Relaxed point defects in SbIn3Rh6S4 (P2/m)

Each is one defect in a periodic cell, named by the atoms that it adds and removes. Nearby atoms may have rearranged, and its site needn't be the most stable one. Unless it was free, the lattice is the bulk crystal's, which may come from another functional.

One In vacancy (In11Rh24S16Sb4, charge -1), relaxed in r2SCAN:
55
Lattice="3.249 -5.6214 9.1005 3.249 5.6214 9.1005 -6.4959 0 9.0997" pbc="T T T"
S -0.017 0.076 2.909
Rh -0.824 1.398 4.627
In -0.001 0.002 6.819
S 1.614 -2.817 7.437
S -3.201 0.002 7.481
S 1.589 2.794 7.513
Rh 0.813 -1.398 9.011
Sb 3.227 -5.597 9.107
Rh -1.619 -0.019 9.143
Sb 3.233 -0.023 9.106
In -1.616 2.809 9.115
Rh 3.244 2.833 9.095
Rh 0.822 4.223 9.15
Rh 0.831 1.379 9.171
S 0.012 -0.074 10.73
In -3.248 0.002 11.37
In 1.623 2.81 11.371
S 3.24 -0.068 12.02
S -1.639 2.8 12.041
S -1.583 -2.806 12.052
Sb 0.015 -5.592 13.637
In 4.866 -2.8 13.643
Rh -2.445 -1.403 13.646
Rh -4.881 0.023 13.596
Sb 0.024 -0.018 13.641
Rh 2.423 1.393 13.594
In 4.865 2.814 13.625
Rh 2.42 4.24 13.568
Rh 2.472 -1.388 13.74
Rh -2.413 1.387 13.679
Rh 0.004 2.796 13.65
Rh -2.41 4.224 13.672
Rh -0.034 -2.781 13.756
S 1.661 2.83 15.229
S 1.637 -2.799 15.304
S -3.3 0.003 15.258
In -1.623 -2.806 15.92
In 3.253 0.001 15.921
In -1.625 2.813 15.921
S 0.038 -0.005 16.584
Rh -3.21 -2.801 18.086
Rh 4.046 1.382 18.103
Rh -0.813 -4.216 18.195
Rh -0.797 -1.404 18.206
Rh 1.619 -0.001 18.249
Rh -0.84 1.398 18.168
In 1.634 2.801 18.2
Rh -0.834 4.236 18.161
S -1.661 -2.805 19.789
S 3.261 0.068 19.821
S -1.606 2.825 19.8
In 0.004 0.004 20.47
Rh -1.612 0.013 22.689
Rh 0.817 1.404 22.735
S -0.033 0.01 24.356

One In vacancy (In11Rh24S16Sb4, charge -3), relaxed in r2SCAN:
55
Lattice="3.249 -5.6214 9.1005 3.249 5.6214 9.1005 -6.4959 0 9.0997" pbc="T T T"
S 0 0.089 2.934
Rh -0.894 1.351 4.641
In 0 0.004 6.822
S 1.614 -2.803 7.395
S -3.25 0.026 7.501
S 1.608 2.783 7.531
Rh 0.897 -1.344 9.002
Sb 3.229 -5.554 9.108
In -1.589 -2.787 9.098
Rh -1.646 -0.065 9.122
Sb 3.22 -0.065 9.161
Rh 0.699 1.455 9.165
Rh 0.961 4.284 9.16
S 0.003 -0.083 10.709
In -3.25 0.001 11.37
In 1.626 2.815 11.37
S -1.52 -2.82 12.035
S 3.189 -0.114 12.029
S -1.641 2.828 12.038
Sb 0.033 -5.552 13.578
In 4.836 -2.831 13.643
Rh -2.488 -1.47 13.626
Sb 0.023 -0.063 13.618
Rh -4.85 0.069 13.623
Rh 4.849 0.075 13.591
Rh 2.291 1.344 13.579
Rh -0.007 3.076 13.633
Rh 2.548 4.174 13.578
Rh -2.27 1.326 13.66
Rh -2.558 4.145 13.676
Rh -0.012 -2.689 13.774
Rh 2.509 -1.447 13.766
S -3.241 -0.023 15.24
S 1.639 2.842 15.21
S 1.633 -2.811 15.345
In -1.622 -2.807 15.92
In 3.247 0.004 15.921
In -1.621 2.81 15.92
S 0.06 -0.008 16.61
Rh -3.235 -2.927 18.064
Rh 3.988 1.454 18.075
Rh -0.76 -4.15 18.214
In 1.615 -2.785 18.239
Rh -0.923 -1.324 18.227
Rh -0.691 1.476 18.169
Rh -3.24 2.551 18.205
Rh -0.974 4.295 18.179
Rh 1.651 -0.07 18.255
S -1.73 -2.8 19.805
S 3.314 0.12 19.814
S -1.608 2.798 19.804
In 0.002 0.001 20.472
Rh 0.929 1.324 22.716
In -1.615 2.79 22.704
S -0.055 0.012 24.335

One Sb vacancy (In12Rh24S16Sb3, charge -1), relaxed in r2SCAN:
55
Lattice="3.249 -5.6214 9.1005 3.249 5.6214 9.1005 -6.4959 0 9.0997" pbc="T T T"
S 0.018 -0.017 2.931
Rh -0.843 1.377 4.54
Rh -0.818 -1.405 4.562
Rh 1.614 0.001 4.568
In -0.015 0.009 6.823
S 1.629 -2.84 7.488
S -3.28 -0.036 7.467
S 1.638 2.875 7.516
Rh 0.751 -4.156 9.113
Rh 0.813 -1.381 9.101
Rh -1.638 0.02 9.055
Rh 0.769 1.417 9.076
Rh 3.244 2.621 9.113
In -1.623 2.808 9.092
Rh 0.791 4.194 9.153
S -0.038 0.012 10.696
In -3.319 -0.015 11.347
In 1.691 -2.863 11.353
In 1.684 2.853 11.366
S -1.607 -2.788 12.018
S 3.246 -0.014 12.016
S -1.632 2.797 12.015
Rh 0.007 -2.795 13.645
Rh 2.45 -1.414 13.631
Sb 0.005 -0.003 13.65
Rh 2.427 1.391 13.63
Rh -0.002 2.762 13.643
Sb 0.003 5.62 13.647
Rh -2.406 -1.386 13.659
Rh -2.457 1.419 13.662
S 1.635 -2.804 15.275
S -3.245 0.011 15.271
S 1.612 2.783 15.27
In -1.683 -2.859 15.923
In 3.328 0.013 15.941
In -1.689 2.859 15.936
S 0.045 -0.016 16.591
Rh -0.789 -4.2 18.135
Rh -3.24 -2.624 18.181
Rh -0.765 -1.423 18.207
Sb -3.247 -0.002 18.193
Rh 1.641 -0.025 18.237
Rh -0.811 1.374 18.185
In 1.627 2.807 18.195
Rh -0.744 4.15 18.174
S -1.63 -2.877 19.771
S 3.287 0.032 19.821
S -1.621 2.836 19.801
In 0.02 -0.017 20.464
In -1.621 -2.811 22.743
Rh 0.862 -1.374 22.749
Rh -1.607 -0.01 22.712
Rh 0.81 1.407 22.726
In -1.621 2.812 22.743
S -0.017 0.012 24.355

One Sb vacancy (In12Rh24S16Sb3, charge -3), relaxed in r2SCAN:
55
Lattice="3.249 -5.6214 9.1005 3.249 5.6214 9.1005 -6.4959 0 9.0997" pbc="T T T"
S 0.042 -0.02 2.932
Rh -0.826 1.384 4.532
Rh -0.814 -1.402 4.56
Rh 1.615 -0.005 4.595
In -0.015 0.004 6.837
S 1.639 -2.855 7.483
S -3.3 -0.02 7.483
S 1.645 2.852 7.507
Rh -1.641 0.01 9.046
Rh 0.742 -4.162 9.101
Rh 0.836 -1.384 9.097
Rh 0.755 1.426 9.082
Rh 3.231 2.658 9.133
In -1.621 2.808 9.092
Rh 0.798 4.197 9.127
S -0.041 0.004 10.69
In 1.676 -2.871 11.339
In -3.333 -0.006 11.346
In 1.667 2.864 11.355
S -1.615 -2.78 12.032
S 3.241 -0.026 12.005
S -1.639 2.804 12.017
Rh 2.43 -1.403 13.636
Sb 0.003 -0.002 13.648
Rh 2.44 1.396 13.612
Rh 0.004 2.779 13.621
Sb 0.002 5.62 13.643
Rh 0.002 -2.812 13.664
Rh -2.419 -1.393 13.677
Rh -2.442 1.41 13.657
S 1.643 -2.813 15.271
S -3.238 0.022 15.283
S 1.619 2.773 15.255
In -1.664 -2.87 15.934
In 3.339 0.001 15.942
In -1.674 2.866 15.95
S 0.048 -0.008 16.598
Rh -0.793 -4.202 18.164
Rh -3.227 -2.664 18.162
Rh -0.749 -1.433 18.201
Sb -3.245 -0.002 18.192
Rh 1.645 -0.014 18.246
Rh -0.83 1.38 18.191
In 1.628 2.809 18.194
Rh -0.737 4.156 18.186
S -1.637 -2.853 19.784
S 3.306 0.016 19.806
S -1.632 2.849 19.807
In 0.019 -0.01 20.45
In -1.623 -2.81 22.744
Rh -1.608 -0.007 22.688
Rh 0.803 1.406 22.729
In -1.622 2.811 22.744
Rh 0.845 -1.381 22.754
S -0.038 0.014 24.354

One interstitial Rh atom (In12Rh25S16Sb4, charge +1), relaxed in r2SCAN:
57
Lattice="3.249 -5.6214 9.1005 3.249 5.6214 9.1005 -6.4959 0 9.0997" pbc="T T T"
Rh 0.719 1.126 2.224
S -0.612 -0.379 3.026
Rh -0.932 1.285 4.558
Sb -3.312 -0.007 4.695
In 1.639 2.785 4.661
Rh -0.606 -1.598 4.842
In 0.075 -0.025 6.89
S -3.202 -0.001 7.499
S 1.63 2.826 7.51
S 1.687 -2.747 7.56
Rh 0.886 -4.237 9.08
In -1.603 -2.815 9.149
Sb 3.23 0.04 9.131
Rh 0.914 1.359 9.128
In -1.586 2.795 9.072
Rh 0.756 -1.435 9.198
Rh -1.628 0.05 9.15
S -0.029 0.032 10.752
In 1.607 -2.793 11.413
In -3.233 -0.043 11.404
In 1.535 2.755 11.405
S 3.255 -0.032 12.044
S -1.624 -2.8 12.068
S -1.652 2.821 12.079
Rh 2.316 1.304 13.645
Rh -2.339 -4.242 13.711
In -4.799 -2.841 13.688
Rh 0.02 -2.637 13.663
Rh 2.533 -1.472 13.681
Rh -2.467 -1.422 13.694
Sb -0.018 0.01 13.684
Rh -4.861 0.081 13.672
Rh -2.353 1.366 13.726
Rh 0.007 2.965 13.683
Rh -2.494 4.19 13.72
S 1.646 -2.834 15.271
S -3.296 -0.018 15.296
S 1.552 2.648 15.368
In -1.621 -2.786 15.941
In 3.277 -0.009 15.936
In -1.65 2.818 15.95
S 0.074 0.115 16.549
Rh -0.64 -1.401 18.048
Sb 6.473 0.008 18.145
Rh -0.921 -4.269 18.158
Rh 3.997 -1.419 18.226
Rh 1.63 0.087 18.222
Rh -0.929 1.351 18.215
Rh -3.231 2.997 18.229
Rh -0.705 4.15 18.153
Rh -3.198 -2.582 18.31
S -1.412 -2.625 19.765
S 3.236 0.02 19.827
S -1.601 2.852 19.825
In 0.056 0.071 20.496
Rh -1.627 0.037 22.731
S -0.049 0.023 24.372

One interstitial Rh atom (In12Rh25S16Sb4, charge +3), relaxed in r2SCAN:
57
Lattice="3.249 -5.6214 9.1005 3.249 5.6214 9.1005 -6.4959 0 9.0997" pbc="T T T"
S 0.023 0.06 2.92
Rh -0.713 -1.402 4.479
Sb -3.23 -0.006 4.628
In 0.015 0.026 6.815
S 1.478 -2.807 7.489
S -3.238 0.06 7.514
S 1.597 2.826 7.535
Rh 3.143 -3.084 9.03
In -1.636 -2.769 9.112
Rh -4.148 -1.342 9.067
Rh -1.603 -0.063 9.067
Sb 3.219 0.048 9.079
Rh 0.717 1.47 9.134
Rh 0.679 -4.148 9.153
Rh 0.934 -1.323 9.157
S -0.038 0.039 10.742
In 1.549 -2.782 11.402
In -3.174 -0.347 11.361
In 1.673 2.824 11.383
Rh -3.584 2.181 11.91
S 3.301 -0.014 12.028
S -1.648 -2.825 12.087
S -1.406 2.843 12.096
Rh 2.31 -4.241 13.647
Rh 2.448 -1.398 13.642
Rh -4.842 0.163 13.592
Rh 2.393 1.389 13.612
Rh -2.3 -4.316 13.71
Rh -0.035 -2.651 13.708
Rh -2.538 -1.483 13.736
Rh -2.466 4.137 13.656
Sb 0.128 -0.023 13.759
Rh -2.084 1.272 13.847
Rh 0.097 2.999 13.827
In 4.731 -2.734 13.999
S 1.617 -2.783 15.28
S -3.288 0 15.294
S 1.848 2.853 15.288
In 3.273 0.028 15.942
In -1.63 -2.861 15.962
In -1.573 2.845 15.974
S 0.072 0.034 16.585
Rh -0.966 -1.284 18.137
In 1.629 -2.758 18.158
Rh 4.163 -1.316 18.245
Rh 1.628 -0.016 18.207
Rh -0.739 1.454 18.195
Rh -3.241 2.678 18.195
Sb -3.234 5.573 18.211
Rh -0.713 -4.135 18.256
S -1.808 -2.671 19.663
S -1.608 2.801 19.806
S 3.219 0.013 19.863
In 0.009 0.028 20.49
In -1.623 2.803 22.739
Rh -1.605 0.061 22.784
S -0.005 -0.049 24.384

One interstitial Rh atom (In12Rh25S16Sb4, charge -1), loosely relaxed in r2SCAN:
57
Lattice="3.249 -5.6214 9.1005 3.249 5.6214 9.1005 -6.4959 0 9.0997" pbc="T T T"
S 0.459 0.34 2.938
Sb -3.196 -0.031 4.617
Rh -0.716 1.442 4.567
Rh 1.665 -0.154 4.729
In -0.007 -0.053 6.864
S 1.524 -2.84 7.516
S -3.247 -0.017 7.533
S 1.572 2.745 7.494
Rh 0.979 4.265 9.037
In -1.641 -2.78 9.107
Rh -1.621 -0.046 9.117
Rh 3.233 2.584 9.058
Rh 0.757 -4.175 9.213
Rh 0.934 -1.336 9.161
Rh 0.734 1.448 9.171
In -1.615 2.793 9.152
S -0.028 0.012 10.759
In 1.617 -2.759 11.413
In -3.181 -0.004 11.416
In 1.62 2.801 11.395
Rh 1.606 5.525 11.407
S 3.267 -0.019 12.044
S -1.584 -2.821 12.087
S -1.588 2.803 12.089
Rh 2.315 -1.359 13.638
Rh 2.484 1.423 13.63
In 4.85 2.801 13.649
Rh -2.518 -4.155 13.676
Rh -2.316 -1.374 13.702
Rh 4.866 -0.049 13.677
Rh -2.464 1.436 13.708
Rh 0.031 2.676 13.741
In -4.824 2.831 13.707
Rh -2.3 4.286 13.694
Rh 2.316 4.253 13.723
Rh 0.003 -2.985 13.762
Sb 0 0.007 13.751
S 1.684 -2.82 15.308
S 1.704 2.764 15.308
S -3.167 -0.018 15.36
In -1.62 -2.85 15.944
In 3.247 -0.057 15.937
In -1.619 2.816 15.952
S -0.041 -0.013 16.544
Rh -3.255 -2.942 18.117
Rh 1.597 -0.172 18.093
Rh -0.764 -4.172 18.207
Rh -0.936 -1.356 18.197
Sb -3.233 -0.029 18.15
Sb 6.465 -0.007 18.17
Rh -0.732 1.449 18.195
Rh -0.959 4.272 18.231
S -1.661 -2.823 19.811
S -1.656 2.782 19.822
S 2.771 0.34 19.885
In -0.082 -0.022 20.494
S -0.012 0.022 24.37

One interstitial Rh atom (In12Rh25S16Sb4, charge +2, atomic moments summing to 0.9 μB), relaxed in r2SCAN:
57
Lattice="3.249 -5.6214 9.1005 3.249 5.6214 9.1005 -6.4959 0 9.0997" pbc="T T T"
S 0.059 0.024 2.941
Rh -0.674 -1.446 4.521
Rh 1.635 0.034 4.637
Rh -0.896 1.351 4.555
In 1.61 2.789 4.645
In 0.016 0.047 6.865
S 1.356 -2.805 7.495
S -3.245 0.03 7.536
S 1.586 2.803 7.517
Rh 3.121 -3.141 8.871
Rh -4.138 -1.344 9.129
Rh -1.614 -0.051 9.097
Sb 3.232 0.056 9.074
Rh 0.678 -4.172 9.198
In -1.652 -2.782 9.206
Rh 0.917 -1.34 9.189
Rh 0.746 1.459 9.175
Rh 0.899 4.274 9.154
S -0.039 0.033 10.77
In 1.526 -2.815 11.414
In -3.246 -0.057 11.408
Rh -3.269 2.772 11.398
In 1.725 2.815 11.402
S 3.297 -0.029 12.048
S -1.619 -2.803 12.085
S -1.239 2.747 12.228
Rh 2.505 -1.449 13.646
Rh 2.349 1.346 13.63
Sb 0.015 -5.549 13.745
Rh 0.001 -2.682 13.724
Rh -2.492 -1.452 13.702
Sb 0.028 -0.041 13.732
Rh 4.873 0.05 13.721
Rh -2.267 1.34 13.685
Rh -2.454 4.146 13.707
Rh 0.145 3.111 13.932
S 1.662 -2.803 15.294
S -3.245 -0.003 15.306
S 1.898 2.81 15.325
In -1.626 -2.813 15.93
In 3.247 -0.042 15.952
In -1.611 2.805 15.98
S 0.007 0 16.609
Rh -0.797 -4.162 18.2
In 1.635 -2.793 18.162
Rh -0.951 -1.355 18.23
Rh 1.618 -0.035 18.18
Rh -0.762 1.438 18.213
Rh -3.246 2.703 18.184
Sb -3.246 5.535 18.169
S -2.046 -2.696 19.692
S -1.626 2.801 19.828
S 3.194 -0.03 19.875
In 0.007 0.035 20.507
In -1.59 2.777 22.712
Rh 0.914 1.331 22.778
S 0.01 -0.033 24.381

One interstitial In atom (In13Rh24S16Sb4, charge +1), loosely relaxed in r2SCAN:
57
Lattice="3.249 -5.6214 9.1005 3.249 5.6214 9.1005 -6.4959 0 9.0997" pbc="T T T"
S 0.094 -0.046 2.926
Rh -0.979 -1.251 4.586
In 0.025 0.021 6.811
S 1.635 -2.705 7.406
S -3.23 -0.043 7.549
S 1.638 2.839 7.481
Rh 1.028 -4.234 8.929
Rh 0.756 -1.436 9.087
Rh -1.597 0.05 9.101
Rh 0.964 1.335 9.079
Rh 0.704 4.132 9.124
S 0.006 0.017 10.709
In 2.107 -2.125 11.313
In -3.206 -0.002 11.391
In 1.662 2.778 11.383
In 0.759 -4.479 11.465
S -1.658 -2.871 12.074
S 3.319 0.118 12.074
S -1.708 2.705 12.091
Rh 2.596 -4.1 13.536
Rh 0.049 -3.068 13.639
Rh -0.001 2.658 13.646
In -4.836 -2.797 13.678
Rh -2.285 -1.404 13.705
Rh 2.298 -1.251 13.739
Rh -4.85 -0.084 13.658
Rh 4.88 -0.058 13.693
Rh 2.522 1.533 13.661
In -4.81 2.819 13.709
Rh -2.378 4.181 13.741
Sb -0.012 0.032 13.751
Rh -2.459 1.374 13.763
Sb -0.098 5.5 14.034
S 1.69 -2.847 15.221
S -3.256 -0.062 15.302
S 1.63 2.852 15.276
In -1.572 -2.821 15.909
In 3.271 0.053 15.961
In -1.633 2.77 15.958
S 0.072 0.062 16.556
Sb -3.216 0.041 17.968
In 1.6 -2.878 18.063
Rh -3.216 -2.597 18.104
Rh -0.701 -1.443 18.087
Rh -0.958 -4.289 18.162
Sb 6.455 0.005 18.155
Rh 1.65 0.073 18.202
Rh -0.911 1.35 18.185
In 1.683 2.766 18.209
Rh -3.236 3.003 18.209
Rh -0.7 4.127 18.203
S -1.568 -2.754 19.752
S -1.61 2.809 19.821
S 2.718 -0.791 20.008
In -0.074 -0.001 20.488
Rh 0.764 1.395 22.83
S -0.026 -0.031 24.416

One interstitial In atom (In13Rh24S16Sb4, charge +3), loosely relaxed in r2SCAN:
57
Lattice="3.249 -5.6214 9.1005 3.249 5.6214 9.1005 -6.4959 0 9.0997" pbc="T T T"
S 0.045 0.04 2.918
Rh -0.69 -1.416 4.501
In 1.493 2.902 4.97
In -0.027 0.02 6.824
S 1.474 -2.84 7.454
S -3.281 0.117 7.53
S 1.552 2.83 7.567
Rh 3.176 -2.935 8.928
Sb 3.222 -5.576 9.109
Rh 0.9 -1.327 9.094
Rh -1.651 -0.057 9.08
Rh 3.229 2.632 9.064
Rh 0.739 -4.149 9.192
Rh 0.693 1.467 9.155
Rh 0.917 4.307 9.182
S -0.036 -0.004 10.73
In -2.947 -0.965 11.242
In 1.58 -2.764 11.387
In 1.661 2.811 11.384
In -3.743 1.598 11.766
S 3.253 -0.002 12.022
S -1.552 -2.95 12.1
S -1.468 2.809 12.069
Rh 2.354 -4.248 13.635
Rh 2.434 -1.401 13.638
Rh 2.344 1.384 13.619
Sb 0.02 -5.584 13.656
Rh -2.483 -1.518 13.75
Rh -4.827 0.108 13.659
Rh 4.847 0.065 13.667
In 4.876 2.776 13.69
Rh -2.557 4.09 13.659
Rh 0.008 -2.722 13.753
Sb 0.085 -0.041 13.77
Rh -2.136 1.288 13.796
Rh 0.065 3.072 13.752
S 1.735 2.874 15.245
S 1.675 -2.803 15.297
S -3.244 -0.026 15.271
In -1.619 -2.865 15.934
In -1.612 2.859 15.926
In 3.253 0.034 15.955
S 0.098 0.059 16.551
Sb -3.296 0.031 18.046
In 1.652 2.819 18.008
Rh -0.969 -1.241 18.067
Rh -0.716 1.499 18.114
Rh -1.007 4.322 18.1
Rh -0.791 -4.085 18.248
In 1.605 -2.758 18.185
Rh 1.625 -0.049 18.228
S -1.894 -2.461 19.715
S -1.634 2.775 19.776
S 3.212 0.034 19.871
In -0.016 0.019 20.466
Rh 0.919 1.259 22.808
S -0.05 -0.078 24.368

One interstitial In atom (In13Rh24S16Sb4, charge -1), loosely relaxed in r2SCAN:
57
Lattice="3.249 -5.6214 9.1005 3.249 5.6214 9.1005 -6.4959 0 9.0997" pbc="T T T"
S 0.062 -0.065 2.947
Rh -0.692 1.445 4.54
Rh -0.883 -1.352 4.595
In 0.008 0.028 6.812
S 1.659 -2.693 7.398
S -3.206 -0.01 7.539
S 1.626 2.853 7.472
Rh 0.697 -1.423 9.028
Rh 0.952 1.35 9.071
Rh 0.7 4.13 9.138
Rh -1.638 0.054 9.151
S 0.033 0.033 10.714
In 1.931 -1.966 11.321
In -3.225 -0.003 11.397
In 1.671 2.772 11.389
In 0.884 -4.465 11.454
S -1.693 -2.856 12.046
S 3.353 0.119 12.054
S -1.691 2.695 12.085
Rh 0.069 -2.863 13.512
Rh -2.348 -4.267 13.744
In -4.83 -2.822 13.7
Rh -2.357 -1.436 13.712
Rh -4.83 -0.074 13.65
Rh -2.436 1.347 13.743
Rh 2.478 1.474 13.651
Rh -0.022 2.716 13.682
In -4.844 2.805 13.694
Rh -2.438 4.127 13.72
Rh 2.461 -1.303 13.768
Sb 0.025 -0.007 13.75
Sb -0.062 5.449 13.982
S 1.609 -2.836 15.225
S -3.259 -0.065 15.312
S 1.622 2.8 15.293
In -1.58 -2.815 15.915
In -1.623 2.766 15.946
In 3.289 0.029 15.956
S 0.086 0.032 16.566
Sb -3.213 0.058 17.977
Rh 4.229 1.386 17.993
In 1.582 -2.87 18.081
Rh -0.739 -1.436 18.12
Sb 6.433 0.014 18.108
Rh -0.968 -4.279 18.165
Rh -3.255 -2.585 18.161
Rh 1.637 0.045 18.241
Rh -0.882 1.37 18.166
In 1.657 2.756 18.198
Rh -3.231 2.997 18.179
Rh -0.718 4.152 18.189
S -1.612 -2.769 19.774
S -1.614 2.813 19.801
S 2.769 -0.754 20.039
In -0.053 -0.007 20.495
Rh -1.557 0.007 22.795
S 0.023 -0.049 24.419

One interstitial Sb atom (In12Rh24S16Sb5, charge +1), loosely relaxed in r2SCAN:
57
Lattice="3.249 -5.6214 9.1005 3.249 5.6214 9.1005 -6.4959 0 9.0997" pbc="T T T"
S 0.033 0.064 2.868
Rh -0.803 -1.344 4.46
In 1.614 -2.755 4.557
In 0.057 0.076 6.777
S -3.153 0.112 7.304
S 1.565 -2.766 7.513
S 1.585 2.867 7.521
Rh -1.614 0.088 9.008
Rh -4.226 1.272 9.012
Rh 0.908 -4.263 9.133
Rh 3.239 -2.677 9.099
Sb 3.195 -0.06 9.146
Rh 0.919 1.367 9.118
Rh 0.761 -1.397 9.186
Rh 3.216 3.009 9.186
Rh 0.708 4.183 9.168
In -1.411 -2.967 9.503
Sb -4.191 -1.484 9.757
S -0.084 0.062 10.729
In 1.643 -2.757 11.406
In -3.084 0.438 11.438
In 1.503 2.845 11.444
S 3.194 -0.022 12.042
S -1.668 -2.77 12.081
S -1.487 2.862 12.146
Rh 2.442 -4.159 13.581
Rh 4.828 -0.006 13.641
Rh -4.859 0.06 13.6
Rh 2.351 1.391 13.647
Sb 0.031 -5.537 13.693
Rh -2.507 -4.158 13.684
Rh -0.009 -2.798 13.666
Rh 2.405 -1.372 13.715
Rh -2.412 -1.338 13.693
Rh -2.39 1.454 13.729
Sb 0.016 0.025 13.856
Rh 0.002 2.904 13.923
S 1.638 -2.842 15.28
S -3.315 0.018 15.272
S 1.89 2.908 15.281
In -1.663 -2.764 15.912
In 3.216 0.014 15.95
In -2.075 2.771 15.95
S 0.009 0.007 16.602
Rh 0.262 3.51 16.758
In 1.617 -2.825 18.091
Rh -0.733 -1.497 18.135
Sb 6.372 0.069 18.088
Rh 1.591 0.03 18.23
Rh -1.021 1.257 18.167
S -1.576 -2.838 19.771
S 3.197 0.01 19.853
S -2.027 2.199 20.073
In -0.001 -0.078 20.478
In -1.627 -2.76 22.696
Rh 0.853 -1.329 22.768
S -0.076 0.036 24.358

One interstitial Sb atom (In12Rh24S16Sb5, charge +3), relaxed in r2SCAN:
57
Lattice="3.249 -5.6214 9.1005 3.249 5.6214 9.1005 -6.4959 0 9.0997" pbc="T T T"
S -0.258 -0.298 2.914
Rh -1.117 1.192 4.52
In 1.643 -2.837 4.614
In -0.011 -0.076 6.802
S 1.667 -2.795 7.523
S -3.288 0.03 7.462
S 1.64 2.752 7.572
Rh -1.634 -0.06 9.019
Rh 0.906 -1.35 9.102
Rh 0.743 1.404 9.139
Rh 3.176 -3.106 9.196
Rh 3.246 2.638 9.18
Sb 3.22 -0.026 9.266
S -0.102 0.002 10.704
In 0.987 -2.775 11.329
In -3.196 -0.047 11.292
In 1.531 2.736 11.406
Sb 3.844 -3.375 11.7
S 3.304 -0.018 12.002
S -1.699 -2.775 12.096
S -1.492 2.862 12.111
Rh -4.967 0.296 13.344
Rh 2.651 -1.683 13.38
Rh 2.303 1.2 13.642
Rh -2.359 -4.206 13.746
Rh -0.046 -2.566 13.744
Rh -2.572 -1.357 13.655
Rh -2.366 1.41 13.675
Rh -2.355 4.246 13.734
Sb -0.082 0.04 13.777
Rh 0.055 2.852 13.785
Rh 2.547 4.017 13.756
Sb -0.082 5.557 13.888
In -4.636 2.949 14.189
S 1.705 -2.796 15.171
S -3.499 0.061 15.164
S 1.708 2.645 15.358
In 3.236 0 15.902
In -1.753 -2.738 15.979
In -1.6 2.781 15.97
S -0.07 0.075 16.528
In 1.731 -2.763 17.962
Rh -0.634 -4.043 18.125
Rh -1.025 -1.266 18.094
Rh 1.577 -0.046 18.103
Sb 6.452 -0.034 18.081
In 1.587 2.837 18.097
Rh 4.143 -1.344 18.178
Rh -0.763 1.488 18.203
Rh 3.924 1.452 18.17
Rh -0.989 4.321 18.156
S 3.149 -0.012 19.763
S -1.587 2.857 19.831
S -0.556 -2.569 19.864
In 0.085 0.176 20.482
Rh -1.61 0.045 22.74
S -0.041 0.027 24.398

One interstitial Sb atom (In12Rh24S16Sb5, charge +5), relaxed in r2SCAN:
57
Lattice="3.249 -5.6214 9.1005 3.249 5.6214 9.1005 -6.4959 0 9.0997" pbc="T T T"
Sb -0.031 -0.009 0.105
S 0.024 0.037 2.899
Rh -0.644 -1.4 4.527
In -0.077 0.021 6.824
S 1.476 -2.907 7.425
S -3.322 0.198 7.625
S 1.566 2.825 7.586
Rh 3.169 -3.044 8.882
Rh 0.922 -1.372 9.048
Rh -1.643 -0.061 9.113
Rh 0.716 1.422 9.139
Rh 0.721 -4.169 9.193
Rh 0.904 4.283 9.199
S -0.001 -0.06 10.717
In -3.062 -0.751 11.319
In 1.511 -2.759 11.383
In 1.753 2.793 11.385
Sb -3.687 2.015 11.924
S 3.226 0.009 12.04
S -1.609 -2.905 12.087
S -1.192 2.684 12.052
Rh -2.61 3.953 13.429
Rh -4.752 0.216 13.479
Sb 0.018 -5.57 13.561
Rh 2.35 -4.251 13.617
Rh -0.032 -2.768 13.734
Rh 2.38 -1.385 13.653
Rh 4.845 0.018 13.66
Rh 2.362 1.407 13.656
Rh -2.504 -1.537 13.757
Sb 0.13 -0.086 13.844
Rh -2.029 1.224 13.762
Rh 0.119 3.119 13.823
In 4.607 -2.694 14.197
S -3.271 0.005 15.227
S 1.627 -2.836 15.297
S 1.793 2.905 15.295
In -1.618 -2.952 15.938
In -1.597 2.9 15.909
In 3.271 0.037 15.969
S 0.086 0.022 16.548
Sb -3.325 0.061 17.947
Rh -1.039 -1.24 18.049
Rh -0.723 1.492 18.074
In 1.632 2.828 18.094
Rh -0.99 4.33 18.148
In 1.634 -2.755 18.15
Rh 1.609 -0.056 18.216
Rh -3.241 2.655 18.163
Rh -0.751 -4.054 18.479
S -2.076 -2.362 19.691
S -1.605 2.747 19.772
S 3.19 0.019 19.865
In -0.04 0.065 20.408
Rh 0.912 1.21 22.743
In -1.606 2.747 22.783
S 0.022 -0.216 24.268

One interstitial Sb atom (In12Rh24S16Sb5, charge -1), loosely relaxed in r2SCAN:
57
Lattice="3.249 -5.6214 9.1005 3.249 5.6214 9.1005 -6.4959 0 9.0997" pbc="T T T"
Sb 0.28 -0.542 2.656
Sb -3.181 -0.023 4.608
In 1.643 -2.81 4.798
In -0.021 0.027 6.76
S -3.248 -0.034 7.436
S 1.623 2.776 7.459
S 1.695 -2.84 7.595
Rh -1.65 0.04 9.039
In -1.574 2.757 9.041
Rh 0.751 -1.417 9.1
Rh -4.139 1.33 9.058
Rh 0.868 1.344 9.062
Rh 0.818 4.118 9.138
S -0.101 0.082 10.696
S 2.479 -4.01 11.066
In -3.136 -0.001 11.39
In 1.556 2.661 11.39
In 1.045 -2.15 11.573
S -1.644 -2.835 12.137
S 3.245 -0.027 12.079
S -1.568 2.707 12.081
Rh 2.497 -4.145 13.565
In -4.858 2.757 13.632
Rh -2.257 4.228 13.646
Rh -4.79 -0.062 13.727
Rh 2.559 1.431 13.696
Rh 0.041 2.574 13.725
Rh 2.269 4.214 13.729
Rh -0.026 -3.022 13.84
Rh -2.311 -1.374 13.778
Rh 2.325 -1.345 13.762
Rh -2.456 1.412 13.753
Sb 0.009 -0.019 13.954
S 1.712 -2.914 15.316
S -3.24 0 15.381
S 1.659 2.739 15.363
In -1.594 2.774 15.935
In -1.696 -2.845 16.001
In 3.302 0.015 15.962
S 0.047 -0.003 16.58
Sb -3.188 5.433 17.95
Rh -0.618 -1.483 18.115
Sb -3.232 0.013 18.13
Rh -3.214 2.749 18.141
Rh -0.722 4.114 18.11
Rh 1.644 -0.014 18.174
Rh -0.851 1.321 18.191
Rh 4.1 1.253 18.229
In 1.663 2.747 18.159
Rh -3.112 -2.543 18.333
S -1.394 -2.761 19.797
S 3.176 -0.109 19.816
S -1.574 2.786 19.796
In 0.027 -0.038 20.476
Rh -1.607 -0.139 22.731
Rh 0.714 1.418 22.835
S -0.01 -0.104 24.327
